Relaxed structures from a DFT study of a vacancy of Ge in GeO2 (P3121)

They can include metastable forms and reference structures, such as a clean host or a free molecule. Learned potentials proposed many of the starting structures, and made any amorphous part.

A periodic cell (Ge41O84), relaxed in HSE06:
125
Lattice="-2.533 4.3873 -11.3955 12.6649 -4.3873 0 -10.1319 -8.7745 0" pbc="T T T"
Ge -3.72 -6.38 -11.377
Ge 1.316 2.341 -11.355
O -2.216 1.712 -11.221
O 7.825 -2.135 -11.034
O -1.233 -0.623 -10.988
O -9.44 -4.875 -10.903
O -4.353 -4.857 -10.854
O 3.077 -0.475 -10.918
O -6.785 -0.358 -10.85
O 0.78 -4.83 -10.845
O 8.213 -0.774 -10.805
O -6.382 -3.045 -10.176
O -1.321 -3.247 -10.128
O -3.792 -7.473 -10.022
O 1.391 -7.379 -10.03
O 3.819 -3.011 -10.034
Ge -2.297 0.339 -10.045
O 1.287 1.385 -9.896
Ge -0.234 -4.438 -9.485
Ge -10.258 -4.285 -9.484
Ge 4.851 -4.305 -9.509
Ge -5.278 -4.221 -9.521
Ge 7.272 -0.05 -9.459
Ge 2.281 0.03 -9.45
O -3.58 -0.77 -9.403
O 3.833 -5.608 -8.983
O -1.22 -5.752 -8.938
O 1.278 -1.251 -8.853
O -11.33 -5.427 -8.771
O -6.256 -5.443 -8.755
O 6.157 -1.194 -8.796
O -1.717 0.72 -8.453
O -4.191 -3.439 -8.421
O -1.722 -8.373 -8.212
O -9.155 -3.859 -8.215
O 3.425 0.529 -8.238
O 0.717 -3.906 -8.127
O 5.778 -3.858 -8.102
Ge -3.575 -1.86 -7.999
Ge -1.108 -6.863 -7.605
Ge -6.183 -6.724 -7.575
Ge 4.004 -6.693 -7.628
Ge -1.099 2.087 -7.597
Ge 1.354 -2.396 -7.547
Ge 6.298 -2.322 -7.473
O -2.011 -2.244 -7.303
O 0.531 -7.054 -7.053
O -4.538 -6.948 -7.064
O -7.014 -2.51 -7.123
O 2.977 -2.658 -6.988
O 7.971 -2.53 -7.047
O 0.464 1.594 -7.007
O -4.517 -1.341 -6.601
O 3.059 -6.137 -6.273
O -1.987 -6.257 -6.229
O 0.477 -1.822 -6.159
O 10.592 -1.845 -6.225
O -7.118 -6.375 -6.143
O 5.399 -1.745 -6.092
Ge -6.021 -1.829 -5.866
Ge -1.214 -1.957 -5.78
Ge -3.626 -6.419 -5.678
Ge 1.434 -6.402 -5.707
Ge 8.945 -2.007 -5.706
Ge -8.762 -6.616 -5.625
Ge 3.778 -2.108 -5.536
O 3.247 -9.436 -5.24
O 5.942 -4.771 -5.192
O -1.764 -9.247 -5.124
O -4.133 -4.855 -5.126
O 0.822 -4.878 -5.124
O -1.714 -0.427 -5.129
O 2.972 -0.742 -4.843
O -1.36 -3.178 -4.528
O -6.001 -2.936 -4.513
O -3.823 -7.542 -4.362
O 1.389 -7.514 -4.367
O 8.85 -3.106 -4.357
O 3.766 -3.291 -4.27
O -8.973 -7.626 -4.21
Ge 2.333 -8.883 -3.873
Ge -0.291 -4.396 -3.87
Ge -2.795 -8.819 -3.784
Ge 4.916 -4.502 -3.811
Ge -5.148 -4.288 -3.833
Ge 9.935 -4.342 -3.8
Ge 2.097 -0.132 -3.454
O -1.277 -5.741 -3.354
O 3.97 -5.883 -3.348
O 8.958 -5.684 -3.29
O -6.278 -5.518 -3.319
O 1.234 -10.061 -3.226
O 6.322 -1.347 -3.242
O 3.461 -8.528 -2.591
O 1.048 -1.183 -2.505
O -1.835 -8.322 -2.42
O -6.827 -8.211 -2.408
O 5.853 -3.997 -2.43
O 0.541 -3.918 -2.416
O 10.866 -3.887 -2.41
O -4.232 -3.822 -2.412
Ge 4.041 -7.001 -2.02
Ge -1.175 -6.783 -1.958
Ge -6.226 -6.641 -1.981
Ge 1.365 -11.144 -1.867
Ge 6.411 -2.441 -1.887
Ge -3.766 -2.243 -1.835
O 0.464 -7.081 -1.455
O -4.581 -6.839 -1.457
O 5.66 -7.14 -1.415
Ge 1.126 -2.612 -1.426
O 2.997 -11.393 -1.32
O 8.046 -2.632 -1.33
O 2.855 -2.78 -1.184
O -2.17 -2.355 -1.007
O 3.126 -6.52 -0.641
O -2.042 -6.087 -0.614
O -7.118 -6.017 -0.617
O 7.929 -5.912 -0.595
O 5.464 -1.831 -0.558
O 0.458 -10.544 -0.504
Ge 1.482 -6.628 -0.122
Ge -3.689 -6.276 -0.075
Ge 3.949 -10.723 -0.022
Ge 6.352 -6.347 -0.024

A periodic cell (Ge41O84, charge -2), relaxed in HSE06:
125
Lattice="-2.533 4.3873 -11.3955 12.6649 -4.3873 0 -10.1319 -8.7745 0" pbc="T T T"
Ge -6.219 -2.009 -11.326
Ge -1.192 -2.017 -11.339
Ge -3.83 2.672 -11.187
O 3.161 -0.574 -11.002
O 0.747 -4.864 -10.857
O -4.246 -4.74 -10.927
O -9.363 -4.812 -10.795
O -6.894 -0.495 -10.811
O -1.674 -0.431 -10.811
O 8.157 -0.294 -10.533
O -3.95 -7.412 -10.283
O 1.223 -7.537 -10.097
O 1.218 1.253 -10.139
O -6.252 -3.086 -9.966
O -1.295 -3.134 -10.003
O 3.804 -3.114 -10.021
O -3.768 1.369 -10
Ge 2.229 -0.059 -9.623
Ge -5.213 -4.41 -9.507
Ge -0.233 -4.412 -9.477
Ge -2.706 0.106 -9.504
Ge 4.823 -4.399 -9.428
Ge -10.351 -4.325 -9.425
Ge 7.003 0.346 -9.103
O -6.194 -5.734 -8.99
O -3.688 -1.258 -9.038
O 1.21 -1.341 -9.022
O -1.192 -5.733 -8.908
O 6.243 -1.241 -8.901
O -1.206 3.12 -8.901
O 3.808 -5.661 -8.83
O 3.229 0.366 -8.29
O -9.214 -3.924 -8.18
O -4.208 -3.902 -8.17
O 0.778 -3.925 -8.137
O 5.87 -3.904 -8.127
O -1.743 0.53 -8.107
O -1.759 -8.234 -8.006
Ge -5.916 -7.033 -7.82
O -4.284 -7.55 -7.728
Ge -3.599 -2.348 -7.69
Ge -0.763 -6.872 -7.618
Ge 1.392 -2.38 -7.635
Ge 6.445 -2.346 -7.596
O 0.971 -7.193 -7.473
Ge 3.861 -6.773 -7.464
Ge -1.117 2.055 -7.532
O -1.98 -2.575 -7.102
O 3.037 -2.609 -7.122
O 8.087 -2.542 -7.054
O -7.138 -2.662 -6.985
O 0.533 1.781 -7.044
O -6.82 -6.432 -6.387
O -4.538 -1.678 -6.388
O 0.533 -1.73 -6.262
O 0.465 -10.464 -6.213
O 5.571 -1.874 -6.162
O 2.96 -6.185 -6.125
O -0.714 -6.215 -6.005
Ge -8.475 -6.431 -5.822
Ge 1.16 -6.411 -5.796
Ge -6.037 -2.253 -5.718
Ge 3.924 -2.13 -5.699
Ge -1.102 -1.982 -5.718
Ge 8.946 -1.906 -5.68
O -9.07 -4.888 -5.223
O -1.726 -0.457 -5.154
O -1.872 -9.178 -5.118
O 3.324 -0.644 -5.053
O 1.156 -4.854 -4.858
O -5.649 -3.713 -4.853
O 6.06 -5.284 -4.805
O 1.253 -7.683 -4.549
O -3.747 -6.003 -4.493
O 3.86 -3.357 -4.483
O -8.656 -7.459 -4.417
O -1.184 -3.128 -4.423
O 8.88 -3.077 -4.382
O -4.163 -7.364 -4.268
Ge 2.393 -8.849 -4.011
Ge -2.894 -8.577 -3.835
Ge -4.911 -4.827 -3.757
Ge 4.889 -4.545 -3.764
Ge -0.104 -4.36 -3.793
Ge 9.9 -4.375 -3.832
Ge 2.328 -0.04 -3.769
O 1.425 -10.206 -3.468
O -3.936 -9.878 -3.295
O 8.913 -5.712 -3.307
O -1.192 -5.581 -3.208
O 1.153 -1.184 -3.196
O -6.262 -5.7 -3.107
O 3.804 -5.726 -3.129
O 3.227 -8.389 -2.532
O -1.879 -8.15 -2.487
O -4.058 -3.989 -2.485
O 5.819 -3.819 -2.484
O -6.836 -8.375 -2.382
O 10.841 -3.898 -2.443
O 0.601 -3.761 -2.302
Ge 1.392 -11.133 -2.002
Ge 6.362 -2.248 -1.987
Ge 3.845 -6.915 -1.874
Ge -1.183 -6.674 -1.884
Ge -3.647 -2.389 -1.921
Ge -6.227 -6.856 -1.809
Ge 1.186 -2.223 -1.781
O 8.032 -2.394 -1.538
O 2.999 -11.393 -1.392
O 5.481 -7.216 -1.359
O -4.593 -7.077 -1.259
O 0.422 -6.997 -1.298
O 2.86 -2.48 -1.349
O -2.073 -2.414 -1.22
O 0.461 -10.403 -0.72
O 7.97 -6.212 -0.654
O 5.471 -1.727 -0.584
O 2.984 -6.296 -0.496
O -7.143 -6.195 -0.489
O -2.089 -6.067 -0.524
O 0.347 -1.521 -0.427
Ge -1.165 -10.669 -0.153
Ge 3.867 -10.797 -0.005
Ge 6.379 -6.496 -0.047
Ge 3.839 -1.947 -0.017

A periodic cell (Ge41O84), relaxed in DD-r2SCAN (33.9% exact exchange):
125
Lattice="-2.4979 4.3265 -11.2657 12.4895 -4.3265 0 -9.9916 -8.653 0" pbc="T T T"
Ge 1.382 -6.217 -11.264
Ge -3.682 -6.269 -11.229
Ge 1.259 2.335 -11.211
O -2.209 1.732 -11.062
O 7.71 -2.121 -10.879
O -1.297 -0.592 -10.887
O -9.354 -4.776 -10.762
O 3 -0.437 -10.775
O -4.319 -4.765 -10.713
O 0.726 -4.732 -10.711
O 8.064 -0.768 -10.672
O -6.721 -0.314 -10.721
O -1.34 -3.17 -9.979
O -6.325 -2.963 -10.043
O -3.756 -7.36 -9.893
O 1.339 -7.237 -9.879
O 3.721 -2.947 -9.895
Ge -2.31 0.368 -9.915
O 1.212 1.387 -9.765
Ge -0.276 -4.367 -9.354
Ge 4.743 -4.233 -9.386
Ge -5.243 -4.138 -9.395
Ge -10.159 -4.206 -9.348
O -3.582 -0.715 -9.272
Ge 7.139 -0.055 -9.333
Ge 2.195 0.045 -9.323
O 3.751 -5.539 -8.876
O -1.24 -5.681 -8.822
O 1.219 -1.239 -8.738
O 6.039 -1.194 -8.684
O -6.194 -5.365 -8.646
O -11.211 -5.345 -8.644
O -4.169 -3.362 -8.304
O -1.694 0.704 -8.344
O -1.728 -8.271 -8.093
O -9.055 -3.809 -8.091
O 3.328 0.527 -8.117
O 0.671 -3.86 -8.005
O 5.656 -3.814 -7.98
Ge -3.546 -1.805 -7.893
Ge -1.105 -6.778 -7.5
Ge -6.111 -6.627 -7.472
Ge 3.939 -6.598 -7.523
Ge -1.095 2.057 -7.485
Ge 1.313 -2.366 -7.438
Ge 6.185 -2.298 -7.361
O -1.992 -2.183 -7.216
O 0.523 -6.947 -6.962
O -4.476 -6.844 -6.979
O -6.915 -2.458 -7.032
O 2.925 -2.608 -6.89
O 7.846 -2.494 -6.95
O 0.462 1.592 -6.908
O -4.455 -1.295 -6.49
O 3.015 -6.032 -6.178
O -1.962 -6.169 -6.131
O 0.457 -1.79 -6.057
O 10.434 -1.82 -6.122
O -7.015 -6.263 -6.045
O 5.31 -1.706 -5.993
Ge 6.538 -6.098 -5.777
Ge -1.222 -1.906 -5.697
Ge -3.59 -6.314 -5.596
Ge 1.402 -6.287 -5.625
Ge 8.8 -1.965 -5.617
Ge -8.646 -6.487 -5.536
Ge 3.702 -2.053 -5.446
O 3.182 -9.265 -5.163
O -1.781 -9.102 -5.053
O -4.11 -4.769 -5.058
O 0.779 -4.783 -5.054
O 5.82 -4.674 -5.119
O -1.723 -0.395 -5.05
O 2.895 -0.703 -4.767
O -1.391 -3.119 -4.464
O -5.944 -2.863 -4.433
O -3.812 -7.419 -4.291
O 1.337 -7.383 -4.294
O 8.688 -3.045 -4.274
O 3.674 -3.223 -4.189
O -8.877 -7.476 -4.131
Ge 2.261 -8.746 -3.809
Ge -0.335 -4.327 -3.813
Ge -5.112 -4.215 -3.77
Ge -2.807 -8.696 -3.722
Ge 4.804 -4.435 -3.745
Ge 9.759 -4.272 -3.727
Ge 2.024 -0.108 -3.389
O 3.88 -5.815 -3.299
O -1.289 -5.679 -3.311
O -6.231 -5.432 -3.264
O 1.185 -9.933 -3.184
O 8.808 -5.612 -3.222
O 6.19 -1.342 -3.189
O 3.365 -8.417 -2.519
O 0.982 -1.153 -2.465
O -1.852 -8.22 -2.368
O 5.736 -3.957 -2.371
O 0.471 -3.851 -2.364
O -4.198 -3.779 -2.358
O -6.768 -8.092 -2.346
O 10.683 -3.835 -2.347
Ge 3.966 -6.909 -1.972
Ge -1.173 -6.703 -1.923
Ge -6.156 -6.54 -1.938
Ge 1.335 -10.989 -1.826
Ge 6.297 -2.417 -1.84
Ge -3.725 -2.222 -1.78
O 0.452 -7.006 -1.433
O 5.575 -7.027 -1.385
O -4.521 -6.723 -1.435
Ge 1.06 -2.558 -1.39
O 2.954 -11.223 -1.289
O 7.92 -2.586 -1.297
O 2.776 -2.717 -1.16
O -2.144 -2.349 -0.971
O 3.072 -6.408 -0.604
O -2.012 -5.994 -0.588
O -7.021 -5.914 -0.578
O 0.446 -10.379 -0.476
O 7.817 -5.826 -0.548
O 5.364 -1.801 -0.525
Ge 1.438 -6.525 -0.106
Ge -3.648 -6.153 -0.064
Ge 6.241 -6.231 -0.001

A periodic cell (Ge41O84, charge -2), relaxed in DD-r2SCAN (33.9% exact exchange):
125
Lattice="-2.4979 4.3265 -11.2657 12.4895 -4.3265 0 -9.9916 -8.653 0" pbc="T T T"
Ge -6.111 -1.994 -11.201
Ge -1.157 -2.002 -11.206
Ge -3.755 2.63 -11.066
O 3.138 -0.569 -10.864
O -4.19 -4.682 -10.814
O 0.738 -4.805 -10.737
O -9.227 -4.748 -10.684
O -6.797 -0.5 -10.698
O -1.639 -0.43 -10.694
O 8.051 -0.289 -10.428
O -3.876 -7.3 -10.141
O 1.213 -7.439 -9.973
O 1.218 1.236 -10.002
O -1.278 -3.103 -9.878
O 3.75 -3.084 -9.899
O -3.708 1.349 -9.882
O -6.165 -3.057 -9.849
Ge 2.206 -0.075 -9.496
Ge -5.14 -4.373 -9.398
Ge -0.234 -4.377 -9.363
Ge -2.664 0.089 -9.398
Ge 4.751 -4.367 -9.322
Ge -10.205 -4.287 -9.319
O -3.628 -1.272 -8.952
Ge 6.922 0.312 -8.999
O -6.09 -5.697 -8.879
O 1.205 -1.356 -8.914
O -1.169 -5.701 -8.81
O 6.173 -1.264 -8.815
O -1.178 3.035 -8.81
O 3.754 -5.628 -8.739
O 3.197 0.329 -8.168
O -9.079 -3.919 -8.075
O -4.138 -3.877 -8.076
O 0.773 -3.911 -8.035
O 5.797 -3.896 -8.034
O -1.709 0.485 -8.008
O -1.704 -8.182 -7.914
Ge -5.807 -6.968 -7.706
O -4.193 -7.492 -7.628
Ge -3.516 -2.342 -7.613
Ge -0.738 -6.822 -7.527
Ge 1.401 -2.387 -7.543
Ge 6.387 -2.357 -7.521
O 0.982 -7.126 -7.375
Ge 3.829 -6.72 -7.379
Ge -1.072 1.991 -7.446
O -1.91 -2.552 -7.033
O 3.033 -2.611 -7.045
O 8.016 -2.541 -6.991
O 0.564 1.734 -6.967
O -7.005 -2.65 -6.92
O -6.687 -6.355 -6.29
O -4.432 -1.668 -6.316
O 0.567 -1.731 -6.178
O 0.496 -10.339 -6.139
O 2.948 -6.121 -6.052
O 5.534 -1.876 -6.096
O -0.691 -6.142 -5.943
Ge -8.331 -6.351 -5.746
Ge 1.165 -6.327 -5.727
Ge -5.923 -2.228 -5.662
Ge -1.058 -1.962 -5.651
Ge 3.901 -2.113 -5.636
Ge 8.848 -1.895 -5.625
O -8.937 -4.826 -5.165
O -1.836 -9.066 -5.075
O -1.688 -0.457 -5.096
O 3.288 -0.642 -5.013
O 5.965 -5.215 -4.779
O 1.149 -4.779 -4.818
O -5.545 -3.656 -4.779
O 1.246 -7.574 -4.479
O -3.707 -5.958 -4.477
O -8.528 -7.366 -4.356
O 3.822 -3.304 -4.408
O -1.163 -3.092 -4.365
O 8.762 -3.048 -4.333
O -4.113 -7.302 -4.216
Ge 2.36 -8.75 -3.96
Ge -2.855 -8.496 -3.804
Ge 9.76 -4.34 -3.788
Ge -4.835 -4.796 -3.723
Ge 4.815 -4.512 -3.718
Ge -0.101 -4.322 -3.749
Ge 2.301 -0.068 -3.73
O 1.407 -10.102 -3.436
O -3.696 -1.349 -3.278
O 6.121 -1.143 -3.268
O -1.162 -5.551 -3.186
O 1.149 -1.217 -3.169
O -6.171 -5.664 -3.083
O 3.754 -5.701 -3.102
O 3.184 -8.322 -2.485
O -1.855 -8.079 -2.461
O -3.983 -3.987 -2.452
O 10.691 -3.881 -2.405
O 5.743 -3.819 -2.437
O -6.734 -8.303 -2.348
O 0.598 -3.752 -2.263
Ge 1.393 -11.014 -1.98
Ge 6.299 -2.264 -1.964
Ge -1.146 -6.626 -1.867
Ge -3.574 -2.4 -1.903
Ge 3.808 -6.862 -1.843
Ge -6.123 -6.8 -1.788
Ge 1.194 -2.231 -1.757
O 7.955 -2.399 -1.524
O 2.989 -11.263 -1.384
O 5.436 -7.131 -1.346
O -4.498 -7.001 -1.257
O 0.447 -6.928 -1.288
O 2.851 -2.48 -1.33
O -2.01 -2.398 -1.218
O 0.488 -10.277 -0.705
O 7.893 -6.159 -0.638
O 5.43 -1.725 -0.573
O 2.973 -6.235 -0.475
O -7.016 -6.131 -0.477
O -2.029 -6.009 -0.517
O 0.375 -1.516 -0.418
Ge -1.125 -10.532 -0.15
Ge 3.831 -10.658 -0.006
Ge 6.314 -6.414 -0.04
Ge 3.813 -1.93 -0.013

A periodic cell (Ge41O84), relaxed in r2SCAN:
125
Lattice="-2.4937 4.3191 -11.3492 12.4683 -4.3191 0 -9.9746 -8.6383 0" pbc="T T T"
Ge -3.675 -6.251 -11.321
Ge 1.382 -6.212 -11.345
Ge 1.272 2.348 -11.29
O -2.157 1.794 -11.116
O 7.715 -2.15 -10.957
O -1.306 -0.562 -11.011
O -9.354 -4.73 -10.864
O 2.996 -0.393 -10.866
O -4.297 -4.707 -10.828
O 0.715 -4.696 -10.821
O -6.708 -0.267 -10.836
O 8.104 -0.748 -10.741
O -6.328 -2.921 -10.083
O -3.808 -7.333 -9.955
O -1.365 -3.139 -10.019
O 3.671 -2.934 -9.956
Ge -2.311 0.381 -9.98
O 1.289 -7.207 -9.918
O 1.185 1.413 -9.81
Ge 4.724 -4.231 -9.466
Ge -5.232 -4.131 -9.466
Ge -0.282 -4.365 -9.422
Ge -10.165 -4.203 -9.409
Ge 2.177 0.043 -9.382
Ge 7.116 -0.05 -9.41
O -3.609 -0.731 -9.344
O 3.713 -5.557 -8.968
O -1.283 -5.688 -8.913
O -6.226 -5.385 -8.768
O 1.163 -1.257 -8.829
O 5.993 -1.22 -8.794
O -11.252 -5.349 -8.718
O -1.684 0.656 -8.374
O -4.149 -3.408 -8.316
O -1.751 -8.283 -8.112
O -9.045 -3.85 -8.122
O 3.312 0.479 -8.129
O 0.682 -3.904 -8.04
O 5.652 -3.855 -8.031
Ge -3.531 -1.815 -7.932
Ge -1.11 -6.764 -7.55
Ge 3.936 -6.602 -7.579
Ge -6.096 -6.618 -7.538
Ge 1.313 -2.373 -7.494
Ge -1.082 2.047 -7.529
Ge 6.188 -2.306 -7.435
O -1.948 -2.211 -7.274
O -4.429 -6.831 -7.075
O -6.872 -2.489 -7.104
O 7.877 -2.51 -7.05
O 0.547 -6.954 -7.038
O 2.96 -2.608 -6.981
O 0.503 1.575 -6.969
O -4.413 -1.294 -6.485
O -1.928 -6.106 -6.152
O 3.042 -6.005 -6.199
O -6.956 -6.206 -6.069
O 0.494 -1.785 -6.068
O 10.453 -1.798 -6.128
O 5.349 -1.68 -6.033
Ge 6.519 -6.092 -5.805
Ge 1.401 -6.271 -5.667
Ge 8.784 -1.951 -5.669
Ge -1.21 -1.896 -5.722
Ge -8.609 -6.457 -5.569
Ge -3.586 -6.277 -5.646
Ge 3.711 -2.027 -5.506
O 3.185 -9.204 -5.215
O 5.792 -4.631 -5.178
O -1.793 -9.044 -5.13
O -4.13 -4.706 -5.138
O 0.792 -4.732 -5.111
O -1.713 -0.345 -5.111
O 2.912 -0.627 -4.865
O -1.41 -3.084 -4.438
O -6.015 -2.846 -4.418
O -3.849 -7.373 -4.312
O 1.284 -7.361 -4.305
O 8.626 -3.019 -4.293
O 3.629 -3.178 -4.204
O -8.87 -7.429 -4.13
Ge -2.821 -8.672 -3.763
Ge 2.24 -8.733 -3.832
Ge 4.772 -4.415 -3.775
Ge -0.328 -4.322 -3.83
Ge 9.725 -4.259 -3.761
Ge -5.132 -4.213 -3.797
O -1.306 -5.696 -3.362
Ge 2.033 -0.116 -3.429
O 3.812 -5.801 -3.339
O 8.756 -5.625 -3.285
O -6.26 -5.458 -3.301
O 1.147 -9.944 -3.225
O 6.126 -1.343 -3.242
O 3.343 -8.43 -2.505
O 0.952 -1.19 -2.542
O -1.851 -8.246 -2.375
O 5.713 -3.972 -2.367
O -4.191 -3.816 -2.364
O -6.725 -8.144 -2.333
O 0.482 -3.917 -2.336
O 10.649 -3.877 -2.338
Ge 3.954 -6.891 -1.985
Ge -1.156 -6.709 -1.942
Ge -6.133 -6.557 -1.943
Ge 6.285 -2.403 -1.859
Ge 1.339 -10.992 -1.838
Ge -3.721 -2.227 -1.804
O 0.49 -7.049 -1.466
O -4.469 -6.743 -1.463
O 5.595 -7.018 -1.424
Ge 1.083 -2.571 -1.4
O 7.941 -2.586 -1.351
O 2.983 -11.251 -1.318
O 2.828 -2.719 -1.206
O -2.11 -2.389 -0.989
O 3.103 -6.367 -0.571
O -1.96 -5.962 -0.577
O -6.973 -5.906 -0.55
O 7.826 -5.78 -0.545
O 5.402 -1.756 -0.495
O 0.485 -10.365 -0.446
Ge 1.44 -6.518 -0.104
Ge -3.623 -6.129 -0.066
Ge 6.23 -6.208 -0.005

A periodic cell (Ge41O84, charge -2), relaxed in r2SCAN:
125
Lattice="-2.4937 4.3191 -11.3492 12.4683 -4.3191 0 -9.9746 -8.6383 0" pbc="T T T"
Ge -6.085 -1.982 -11.293
Ge -1.135 -1.978 -11.306
Ge -3.747 2.628 -11.161
O -4.188 -4.648 -10.908
O 3.152 -0.514 -10.942
O 0.754 -4.762 -10.843
O -9.215 -4.711 -10.796
O -6.78 -0.459 -10.815
O -1.631 -0.387 -10.794
O 8.023 -0.252 -10.556
O -3.941 -7.287 -10.195
O 1.166 -7.423 -10.026
O -1.295 -3.078 -9.952
O 3.713 -3.058 -9.951
O 1.198 1.26 -10.023
O -6.184 -3.03 -9.904
O -3.752 1.355 -9.935
Ge -5.151 -4.372 -9.466
Ge 2.208 -0.07 -9.538
Ge -2.675 0.087 -9.466
Ge -0.237 -4.373 -9.444
Ge 4.735 -4.366 -9.404
Ge -10.192 -4.288 -9.389
Ge 6.906 0.304 -9.072
O 1.178 -1.374 -8.99
O -3.663 -1.29 -9.033
O -6.138 -5.698 -8.949
O -1.2 -5.714 -8.915
O 6.136 -1.288 -8.9
O -1.202 3 -8.899
O 3.706 -5.643 -8.85
O 3.197 0.29 -8.167
O -9.037 -3.961 -8.13
O 0.774 -3.951 -8.075
O -4.133 -3.92 -8.108
O 5.795 -3.943 -8.08
O -1.67 -8.229 -7.984
O -1.712 0.441 -8.042
Ge -5.789 -6.953 -7.738
Ge -3.501 -2.358 -7.669
O -4.151 -7.466 -7.644
Ge -0.735 -6.82 -7.597
Ge 1.403 -2.4 -7.591
Ge 6.378 -2.375 -7.576
Ge -1.065 1.973 -7.498
O 1.002 -7.146 -7.425
Ge 3.829 -6.716 -7.449
O -1.863 -2.572 -7.117
O 3.057 -2.649 -7.103
O 8.035 -2.566 -7.064
O -6.952 -2.647 -7.022
O 0.593 1.691 -7.032
O -6.643 -6.312 -6.29
O -4.367 -1.682 -6.311
O 0.526 -10.299 -6.161
O 0.598 -1.721 -6.191
O 2.975 -6.083 -6.091
O 5.556 -1.879 -6.112
O -0.708 -6.097 -6.008
Ge -8.317 -6.337 -5.773
Ge 1.169 -6.298 -5.773
Ge -5.926 -2.174 -5.708
Ge 3.893 -2.095 -5.669
Ge -1.058 -1.952 -5.692
Ge 8.835 -1.883 -5.669
O -8.933 -4.782 -5.221
O -1.684 -0.413 -5.156
O -1.825 -9.002 -5.146
O 3.281 -0.576 -5.101
O 5.945 -5.057 -4.935
O 1.161 -4.718 -4.869
O -5.685 -3.573 -4.702
O -3.75 -5.913 -4.588
O 1.217 -7.523 -4.471
O 3.762 -3.227 -4.359
O -1.218 -3.07 -4.37
O -8.557 -7.336 -4.347
O -4.151 -7.289 -4.252
O 8.706 -3.022 -4.34
Ge 2.345 -8.725 -3.975
Ge -2.85 -8.476 -3.831
Ge 4.799 -4.481 -3.761
Ge -0.12 -4.313 -3.782
Ge 9.732 -4.328 -3.814
Ge 2.291 -0.075 -3.759
Ge -4.877 -4.766 -3.744
O 1.358 -10.087 -3.463
O -1.2 -5.577 -3.259
O -3.735 -1.356 -3.321
O 6.087 -1.161 -3.317
O 3.757 -5.746 -3.207
O 1.136 -1.261 -3.217
O -6.22 -5.668 -3.108
O 3.185 -8.347 -2.466
O -1.835 -8.115 -2.453
O -3.982 -4.013 -2.438
O 5.741 -3.861 -2.425
O 10.673 -3.909 -2.398
O -6.71 -8.345 -2.346
O 0.583 -3.801 -2.252
Ge 1.396 -11.002 -1.984
Ge 6.298 -2.273 -1.979
Ge 3.827 -6.852 -1.869
Ge -1.127 -6.624 -1.89
Ge -3.566 -2.397 -1.915
Ge -6.103 -6.811 -1.797
Ge 1.203 -2.259 -1.765
O 7.981 -2.421 -1.562
O 3.023 -11.271 -1.419
O 5.481 -7.113 -1.381
O -4.445 -7.011 -1.3
O 0.499 -6.926 -1.341
O 2.881 -2.538 -1.348
O -1.963 -2.419 -1.267
O 0.525 -10.253 -0.662
O -4.514 -10.349 -0.551
O 7.934 -6.109 -0.596
O 3.015 -6.168 -0.484
O -1.977 -5.974 -0.505
O -6.959 -6.125 -0.443
O 0.413 -1.509 -0.4
Ge -1.122 -10.522 -0.143
Ge 3.836 -10.643 -0.005
Ge 6.322 -6.378 -0.03
Ge 3.816 -1.933 -0.006
